Relaxed structures: R-3c Al2O3(0001) on R-3m Ba3As2O8(0001)

4 cells of Al2O3(0001) on 3 of Ba3As2O8(0001), with [1-210] along [10-10]; the film is strained by +4.9% and +4.9% in the plane and −2.1% along its normal. The learned potential PET-MAD placed the film on the substrate, for up to three pairs of terminations. DFT then relaxed up to 6 Å on each side of the interface, with the rest of the substrate held and the rest of the film rigid, and the same atoms of each slab alone.

The interface (64 Al, 18 As, 27 Ba and 168 O atoms), relaxed in r2SCAN+rVV10:
277
Lattice="0 9.9625 0 -8.6278 -4.9813 0 0 0 50.4" pbc="T T F"
Ba -5.747 -0.002 6.935
Ba -8.623 4.979 6.935
Ba -2.872 4.979 6.935
O -7.117 -2.513 7.373
O -2.89 0.076 7.363
O -7.248 2.444 7.37
O -1.496 2.444 7.37
O -4.241 2.469 7.373
O -5.766 5.057 7.363
O -0.015 5.057 7.363
O -4.372 7.425 7.37
O -1.365 7.45 7.373
As -2.875 1.66 7.963
As -5.751 6.641 7.963
As 0.001 6.641 7.963
O -5.752 -0.003 9.392
O -2.876 4.978 9.392
O 0 9.959 9.392
Ba -8.626 -1.656 9.45
Ba -2.874 -1.656 9.45
Ba -5.75 3.325 9.45
O -2.876 1.651 9.659
O -5.752 6.632 9.659
O 0 6.632 9.659
As -5.752 0 11.085
As 0 0 11.085
As -2.876 4.981 11.085
O -7.14 -0.802 11.641
O -4.364 -0.801 11.641
O -1.388 -0.801 11.641
O -5.752 1.603 11.641
O 0 1.603 11.641
O -7.24 4.18 11.641
O -4.264 4.18 11.641
O -1.488 4.18 11.641
O -2.876 6.584 11.641
Ba -5.752 -3.321 12.209
Ba -2.876 1.66 12.209
Ba 0 6.642 12.209
Ba -2.876 -1.66 13.856
Ba -5.752 3.321 13.856
Ba 0 3.321 13.856
O -7.24 -4.18 14.424
O -5.752 -1.603 14.424
O -7.14 0.801 14.424
O -4.364 0.802 14.424
O -1.388 0.801 14.424
O -2.876 3.378 14.424
O -4.264 5.783 14.424
O -1.488 5.783 14.424
O 0 8.36 14.424
As -5.752 0 15.004
As 0 0 15.004
As -2.876 4.981 15.004
O -2.876 -1.66 16.434
O -5.752 3.321 16.434
O 0 3.321 16.434
Ba -5.752 -3.321 16.566
Ba -2.876 1.66 16.566
Ba 0 6.642 16.566
O -5.752 0 16.698
O 0 0 16.698
O -2.876 4.981 16.698
As -2.876 -1.66 18.129
As -5.752 3.321 18.129
As 0 3.321 18.129
O -7.24 -2.462 18.708
O -4.264 -2.462 18.708
O -2.876 -0.057 18.708
O -7.14 2.519 18.708
O -4.364 2.519 18.708
O -1.388 2.519 18.708
O -5.752 4.924 18.708
O 0 4.924 18.708
O -1.488 7.501 18.708
Ba -5.752 0 19.277
Ba 0 0 19.277
Ba -2.876 4.981 19.277
Ba -5.752 -3.321 20.923
Ba -2.876 1.66 20.923
Ba 0 6.642 20.923
O -7.226 -0.891 21.45
O -5.716 1.724 21.45
O -7.152 4.087 21.448
O -4.387 4.15 21.449
O -4.265 -0.857 21.503
O -0.035 1.721 21.452
O -1.368 4.15 21.451
O -2.878 6.697 21.499
O -1.485 9.103 21.502
As -5.752 3.321 22.022
As 0 3.321 22.015
As -2.876 8.301 22.051
Ba -5.815 0.059 23.648
O -8.204 1.452 23.605
O -2.906 2.135 23.604
Ba -2.898 4.9 23.648
Ba -8.542 5 23.648
O -6.146 6.38 23.605
O -8.626 -1.658 23.692
O -5.754 3.322 23.7
O -2.875 8.297 23.725
As -8.606 1.648 25.233
As -2.877 1.685 25.231
As -5.773 6.627 25.233
O -5.789 -1.714 25.613
O -1.464 0.888 25.609
O -1.374 5.803 25.613
O -4.271 0.875 25.659
O -8.609 3.26 25.663
O -4.375 5.824 25.662
O -7.057 -4.072 26.201
O -7.325 0.903 26.2
O -2.872 3.164 26.201
Ba 0 3.319 26.201
Ba -2.876 -1.661 26.269
Ba -5.751 3.319 26.253
Al -7.162 -4.123 28.046
Al -7.229 0.837 28.046
Al -2.863 3.28 28.046
O -7.201 -0.876 28.517
O -5.764 1.737 28.524
O -0.032 1.69 28.516
O -7.114 4.121 28.524
O -4.375 4.098 28.524
O -1.394 4.161 28.517
O -5.724 -3.268 28.596
O -4.352 -0.857 28.587
O -1.439 -0.786 28.587
O -2.841 1.607 28.596
O -2.835 6.617 28.586
O -0.061 6.635 28.596
Al -4.348 0.837 29.317
Al -8.602 3.344 29.317
Al -4.303 5.775 29.317
Al -2.875 8.299 29.271
Al 0 3.318 29.457
Al -5.78 -1.64 29.583
Al -1.404 0.841 29.584
Al -1.443 5.774 29.583
Al -5.752 3.319 29.717
O -2.96 -0.07 30.602
O -5.65 0.08 30.643
O -8.607 4.849 30.643
O -2.998 5.026 30.643
O -4.213 7.431 30.602
O -1.454 7.576 30.603
O -7.295 -2.401 30.661
O -4.325 2.326 30.665
O -1.306 2.534 30.661
O -7.325 2.579 30.665
O -0.026 4.842 30.661
O -5.605 5.051 30.665
Al -7.184 -4.131 31.451
Al -7.211 0.822 31.451
Al -2.859 3.303 31.451
Al -2.876 8.3 31.668
Al -4.358 0.845 31.965
Al -8.59 3.349 31.965
Al 0.001 3.319 32.014
Al -4.306 5.761 31.965
O -8.5 -3.397 32.795
O -4.186 -0.907 32.795
O -7.188 -0.685 32.794
O -8.5 1.584 32.795
O -5.88 1.586 32.794
O -2.874 1.806 32.794
O -4.186 4.075 32.795
O -1.566 4.076 32.794
O -7.188 4.296 32.794
O -5.88 6.567 32.794
O -2.874 6.787 32.794
O -1.566 9.057 32.794
Al -5.752 -1.663 33.586
Al -1.438 0.828 33.586
Al -5.752 3.318 33.586
Al -1.438 5.809 33.586
Al -7.189 0.828 34.116
Al -2.875 3.318 34.116
Al -7.189 5.809 34.116
Al -2.875 8.3 34.116
O -7.062 -2.419 34.907
O -4.44 -2.42 34.908
O -5.752 -0.15 34.907
O -2.748 0.072 34.907
O -0.127 0.071 34.908
O -1.438 2.34 34.907
O -7.062 2.562 34.907
O -4.44 2.562 34.908
O -5.752 4.831 34.907
O -2.748 5.053 34.907
O -0.127 5.052 34.908
O -1.438 7.322 34.907
Al -4.313 0.827 35.699
Al 0.001 3.317 35.699
Al -4.313 5.808 35.699
Al 0.001 8.299 35.699
Al -5.751 -1.663 36.229
Al -1.437 0.827 36.229
Al -5.751 3.318 36.229
Al -1.437 5.809 36.229
O -8.626 -3.176 37.02
O -7.317 -0.905 37.02
O -4.312 -0.685 37.02
O -5.624 1.584 37.021
O -3.003 1.585 37.02
O -8.626 1.805 37.02
O -7.317 4.076 37.02
O -1.31 4.075 37.021
O -4.312 4.296 37.02
O -5.624 6.565 37.021
O -3.003 6.567 37.02
O -1.31 9.056 37.021
Al -7.189 0.828 37.813
Al -2.876 3.318 37.813
Al -7.189 5.809 37.813
Al -2.876 8.3 37.813
Al -4.313 0.828 38.343
Al 0.001 3.318 38.343
Al -4.313 5.809 38.343
Al 0.001 8.3 38.343
O -7.19 -2.641 39.134
O -2.876 -0.15 39.134
O -8.5 0.072 39.133
O -5.878 0.071 39.134
O -7.19 2.34 39.134
O -4.186 2.562 39.133
O -1.565 2.562 39.134
O -2.876 4.831 39.134
O -8.5 5.053 39.133
O -5.878 5.052 39.134
O -4.186 7.544 39.133
O -1.565 7.543 39.134
Al -5.751 -1.663 39.943
Al -1.437 0.827 39.943
Al -5.751 3.318 39.943
Al -1.437 5.808 39.943
Al -7.19 0.827 40.417
Al -2.876 3.318 40.417
Al -7.19 5.809 40.417
Al -2.876 8.299 40.417
O -5.769 -3.203 41.275
O -7.079 -0.877 41.277
O -4.409 -0.908 41.277
O -1.455 -0.712 41.275
O -2.765 1.614 41.277
O -0.095 1.582 41.277
O -5.769 1.778 41.275
O -7.079 4.104 41.277
O -4.409 4.073 41.277
O -1.455 4.269 41.275
O -2.765 6.595 41.277
O -0.095 6.563 41.277
Al -4.315 0.828 42.272
Al -0.001 3.319 42.272
Al -4.315 5.81 42.272
Al -0.001 8.3 42.272
Al -5.753 -1.662 42.556
Al -1.439 0.829 42.556
Al -5.753 3.319 42.556
Al -1.439 5.81 42.556
Al -7.192 -4.153 43.448
O -7.231 -2.429 43.355
Al -2.878 -1.662 43.448
O -5.677 0.004 43.356
O -2.917 0.061 43.355
Al -7.192 0.828 43.448
O -4.35 2.421 43.356
O -1.364 2.494 43.356
O -7.231 2.552 43.355
Al -2.878 3.319 43.448
O -0.036 4.912 43.356
O -5.677 4.985 43.356
O -2.917 5.043 43.355
O -4.35 7.403 43.356
O -1.364 7.476 43.356
O -0.036 9.893 43.356

The strained slab of R-3c Al2O3(0001) alone (64 Al and 96 O atoms), relaxed in r2SCAN+rVV10:
160
Lattice="0 9.9625 0 -8.6278 -4.9813 0 0 0 28" pbc="T T F"
O -5.717 -3.257 6.609
O -7.148 -0.895 6.609
O -4.388 -0.836 6.609
O -1.403 -0.766 6.61
Al -7.189 0.828 6.584
O -2.834 1.595 6.609
O -5.717 1.724 6.61
O -0.073 1.654 6.609
Al -2.875 3.318 6.584
O -7.148 4.086 6.609
O -4.388 4.145 6.609
O -1.403 4.215 6.609
Al -7.189 5.809 6.584
O -2.835 6.577 6.609
O -0.074 6.636 6.609
Al -2.875 8.3 6.584
Al -4.313 0.828 7.395
Al -8.627 3.318 7.395
Al 0.001 3.319 7.395
Al -4.313 5.809 7.395
Al -5.751 -1.663 7.676
Al -1.437 0.828 7.676
Al -5.751 3.318 7.676
Al -1.437 5.809 7.676
O -7.303 -2.449 8.686
O -8.608 -0.123 8.686
O -2.989 0.042 8.686
O -5.655 0.074 8.686
O -4.294 2.367 8.686
O -7.303 2.533 8.686
O -1.341 2.565 8.686
O -8.608 4.858 8.686
O -2.989 5.023 8.686
O -5.655 5.055 8.686
O -4.294 7.349 8.686
O -1.341 7.546 8.686
Al -7.189 0.828 9.555
Al -2.875 3.318 9.555
Al -7.189 5.809 9.555
Al -2.875 8.3 9.555
Al -8.627 -1.663 10.011
Al -4.313 0.828 10.011
Al -8.627 3.318 10.011
Al -4.313 5.809 10.011
O -8.5 -3.397 10.831
O -4.186 -0.907 10.831
O -7.188 -0.685 10.83
O -8.5 1.584 10.831
O -5.879 1.585 10.83
O -2.874 1.805 10.83
O -4.186 4.074 10.831
O -1.565 4.076 10.83
O -7.188 4.296 10.83
O -5.879 6.567 10.83
O -2.874 6.787 10.83
O -1.565 9.057 10.83
Al -5.751 -1.663 11.622
Al -1.437 0.827 11.622
Al -5.751 3.318 11.622
Al -1.437 5.809 11.622
Al -7.189 0.828 12.152
Al -2.875 3.318 12.152
Al -7.189 5.809 12.152
Al -2.875 8.3 12.152
O -7.061 -2.419 12.943
O -4.44 -2.42 12.944
O -5.751 -0.15 12.943
O -2.747 0.072 12.943
O -0.126 0.071 12.944
O -1.437 2.34 12.943
O -7.061 2.562 12.943
O -4.44 2.562 12.944
O -5.751 4.831 12.943
O -2.747 5.053 12.943
O -0.126 5.052 12.944
O -1.437 7.322 12.943
Al -8.627 -1.664 13.735
Al -4.313 0.827 13.735
Al -8.627 3.317 13.735
Al -4.313 5.808 13.735
Al -5.751 -1.664 14.265
Al -1.437 0.827 14.265
Al -5.751 3.318 14.265
Al -1.437 5.808 14.265
O -8.626 -3.176 15.056
O -7.317 -0.905 15.056
O -4.312 -0.685 15.056
O -5.624 1.584 15.057
O -3.003 1.585 15.056
O -8.626 1.805 15.056
O -7.317 4.076 15.056
O -1.31 4.074 15.057
O -4.312 4.296 15.056
O -5.624 6.565 15.057
O -3.003 6.567 15.056
O -1.31 9.056 15.057
Al -7.189 0.828 15.849
Al -2.875 3.318 15.849
Al -7.189 5.809 15.849
Al -2.875 8.299 15.849
Al -8.627 -1.663 16.378
Al -4.313 0.828 16.378
Al -8.627 3.318 16.378
Al -4.313 5.809 16.378
O -7.189 -2.641 17.17
O -2.875 -0.15 17.17
O -8.499 0.072 17.169
O -5.878 0.071 17.17
O -7.189 2.34 17.17
O -4.185 2.562 17.169
O -1.564 2.562 17.17
O -2.875 4.831 17.17
O -8.499 5.053 17.169
O -5.878 5.052 17.17
O -4.185 7.543 17.169
O -1.564 7.543 17.17
Al -5.75 -1.664 17.979
Al -1.436 0.827 17.979
Al -5.75 3.318 17.979
Al -1.436 5.808 17.979
Al -7.189 0.827 18.453
Al -2.875 3.318 18.453
Al -7.189 5.808 18.453
Al -2.875 8.299 18.453
O -5.768 -3.203 19.311
O -7.078 -0.877 19.313
O -4.409 -0.909 19.313
O -1.454 -0.713 19.311
O -2.764 1.613 19.313
O -0.095 1.582 19.313
O -5.768 1.778 19.311
O -7.078 4.104 19.313
O -4.409 4.073 19.313
O -1.454 4.269 19.311
O -2.764 6.595 19.313
O -0.095 6.563 19.313
Al -4.315 0.828 20.308
Al -0.001 3.319 20.308
Al -4.315 5.81 20.308
Al -0.001 8.3 20.308
Al -5.752 -1.662 20.593
Al -1.438 0.829 20.593
Al -5.752 3.319 20.593
Al -1.438 5.81 20.593
O -7.231 -2.429 21.39
O -5.677 0.004 21.392
O -2.917 0.061 21.39
O -4.35 2.421 21.392
O -1.363 2.494 21.392
O -7.231 2.552 21.39
O -0.036 4.912 21.392
O -5.677 4.985 21.392
O -2.917 5.043 21.39
O -4.35 7.403 21.392
O -1.363 7.476 21.392
O -0.036 9.893 21.392
Al -2.878 -1.662 21.484
Al -7.192 0.828 21.484
Al -2.878 3.319 21.484
Al -7.192 5.809 21.484
